Relaxed crystal structures

Ir4B (R-3m), relaxed in r2SCAN:
{"group": "R-3m", "cell": {"a": 2.729, "c": 29.756}, "sites": [["Ir", "6c", 0, 0, 0.203], ["Ir", "6c", 0, 0, 0.3856], ["B", "3a", 0, 0, 0]]}

Ir4B (P21/m), relaxed in r2SCAN:
{"group": "P2_1/m", "cell": {"a": 5.519, "b": 2.774, "c": 8.507, "beta": 99.33}, "sites": [["Ir", "2e", 0.0401, 0.25, 0.1505], ["Ir", "2e", 0.535, 0.25, 0.1507], ["Ir", "2e", 0.3477, 0.75, 0.3925], ["Ir", "2e", 0.8484, 0.75, 0.3935], ["B", "2e", 0.2383, 0.25, 0.9525]]}

Ir4B (P21/m), relaxed in r2SCAN:
{"group": "P2_1/m", "cell": {"a": 4.723, "b": 2.742, "c": 10.276, "beta": 99.37}, "sites": [["Ir", "2e", 0.26, 0.25, 0.0031], ["Ir", "2e", 0.3429, 0.25, 0.2797], ["Ir", "2e", 0.8323, 0.75, 0.2799], ["Ir", "2e", 0.7495, 0.25, 0.5051], ["B", "2e", 0.9578, 0.25, 0.1366]]}

Ir4B (Cmcm), relaxed in r2SCAN:
{"group": "Cmcm", "cell": {"a": 2.767, "b": 8.969, "c": 10.33}, "sites": [["Ir", "4a", 0, 0, 0], ["Ir", "8f", 0, 0.2731, 0.1138], ["Ir", "4c", 0, 0.5485, 0.25], ["B", "4c", 0, 0.8662, 0.25]]}

Ir4B (Pmmn), relaxed in r2SCAN:
{"group": "Pmmn", "origin": 2, "cell": {"a": 2.742, "b": 9.959, "c": 4.814}, "sites": [["Ir", "4e", 0.25, 0.1121, -0.0533], ["Ir", "4e", 0.25, 0.8874, 0.5819], ["B", "2a", 0.25, 0.25, 0.613]]}

Ir4B (P21/m), relaxed in r2SCAN:
{"group": "P2_1/m", "cell": {"a": 4.737, "b": 2.748, "c": 10.168, "beta": 97.95}, "sites": [["Ir", "2e", 0.7424, 0.25, 0.0033], ["Ir", "2e", 0.8399, 0.25, 0.2801], ["Ir", "2e", 0.3556, 0.75, 0.2796], ["Ir", "2e", 0.248, 0.25, 0.5021], ["B", "2e", 0.1326, 0.25, 0.139]]}

Ir4B (P63/mmc), relaxed in r2SCAN:
{"group": "P6_3/mmc", "cell": {"a": 2.766, "c": 19.285}, "sites": [["Ir", "4e", 0, 0, 0.1746], ["Ir", "4f", "1/3", "2/3", 0.0552], ["B", "2c", "1/3", "2/3", 0.25]]}

Ir4B (P21/m), relaxed in r2SCAN:
{"group": "P2_1/m", "cell": {"a": 4.714, "b": 2.742, "c": 81.155, "beta": 91.54}, "sites": [["Ir", "2e", 0.7414, 0.25, 0.0001], ["Ir", "2e", 0.7555, 0.25, 0.0351], ["Ir", "2e", 0.2731, 0.75, 0.0355], ["Ir", "2e", 0.7693, 0.25, 0.0706], ["Ir", "2e", 0.2862, 0.75, 0.0704], ["Ir", "2e", 0.7815, 0.25, 0.1055], ["Ir", "2e", 0.2991, 0.75, 0.1059], ["Ir", "2e", 0.7926, 0.25, 0.141], ["Ir", "2e", 0.3097, 0.75, 0.1409], ["Ir", "2e", 0.8005, 0.25, 0.176], ["Ir", "2e", 0.3185, 0.75, 0.1765], ["Ir", "2e", 0.8079, 0.25, 0.2116], ["Ir", "2e", 0.325, 0.75, 0.2115], ["Ir", "2e", 0.8139, 0.25, 0.2462], ["Ir", "2e", 0.3317, 0.75, 0.247], ["Ir", "2e", 0.8158, 0.25, 0.2814], ["Ir", "2e", 0.3313, 0.75, 0.2817], ["Ir", "2e", -0.0001, 0.75, 0.3092], ["Ir", "2e", 0.4969, 0.25, 0.309], ["Ir", "2e", 0.678, 0.75, 0.3362], ["Ir", "2e", 0.1773, 0.25, 0.3363], ["Ir", "2e", 0.3565, 0.75, 0.3636], ["Ir", "2e", 0.8566, 0.25, 0.3635], ["Ir", "2e", 0.0351, 0.75, 0.3908], ["Ir", "2e", 0.5354, 0.25, 0.3908], ["Ir", "2e", 0.7139, 0.75, 0.4181], ["Ir", "2e", 0.2138, 0.25, 0.4181], ["Ir", "2e", 0.3926, 0.75, 0.4454], ["Ir", "2e", 0.8925, 0.25, 0.4454], ["Ir", "2e", 0.0714, 0.75, 0.4727], ["Ir", "2e", 0.5714, 0.25, 0.4727], ["Ir", "2e", 0.75, 0.75, 0.5], ["B", "2e", 0.0919, 0.25, 0.0176], ["B", "2e", 0.9363, 0.75, 0.0528], ["B", "2e", 0.1193, 0.25, 0.0881], ["B", "2e", 0.9616, 0.75, 0.1233], ["B", "2e", 0.1401, 0.25, 0.1586], ["B", "2e", 0.9782, 0.75, 0.1938], ["B", "2e", 0.1557, 0.25, 0.2291], ["B", "2e", -0.0087, 0.75, 0.2639]]}

Ir4B (Pm), relaxed in r2SCAN:
{"group": "Pm", "cell": {"a": 5.281, "b": 2.768, "c": 4.504, "beta": 90.33}, "sites": [["Ir", "1a", 0.32, 0, 0.157], ["Ir", "1a", 0.8117, 0, 0.3267], ["Ir", "1b", 0.6697, 0.5, 0.8194], ["Ir", "1b", 0.1976, 0.5, 0.6461], ["B", "1a", 0.9714, 0, 0.8955]]}

Ir4B (P21/m), relaxed in r2SCAN:
{"group": "P2_1/m", "cell": {"a": 4.716, "b": 2.743, "c": 40.569, "beta": 91.6}, "sites": [["Ir", "2e", 0.0555, 0.25, 0.3907], ["Ir", "2e", 0.0971, 0.25, 0.5546], ["Ir", "2e", 0.1333, 0.25, 0.7187], ["Ir", "2e", 0.1629, 0.25, 0.7891], ["Ir", "2e", 0.1888, 0.25, 0.8586], ["Ir", "2e", 0.2145, 0.25, 0.9297], ["Ir", "2e", 0.2412, 0.25, 1.0001], ["Ir", "2e", 0.2678, 0.25, 0.0713], ["Ir", "2e", 0.2937, 0.25, 0.1413], ["Ir", "2e", 0.3197, 0.25, 0.2122], ["Ir", "2e", 0.3515, 0.25, 0.2817], ["Ir", "2e", 0.4029, 0.25, 0.4455], ["Ir", "2e", 0.4436, 0.25, 0.6091], ["Ir", "2e", 0.7081, 0.25, 0.3367], ["Ir", "2e", 0.7502, 0.25, 0.5], ["Ir", "2e", 0.789, 0.25, 0.6637], ["B", "2e", 0.52, 0.25, 0.8235], ["B", "2e", 0.5696, 0.25, 0.9645], ["B", "2e", 0.6238, 0.25, 0.1059], ["B", "2e", 0.6753, 0.25, 0.2462]]}
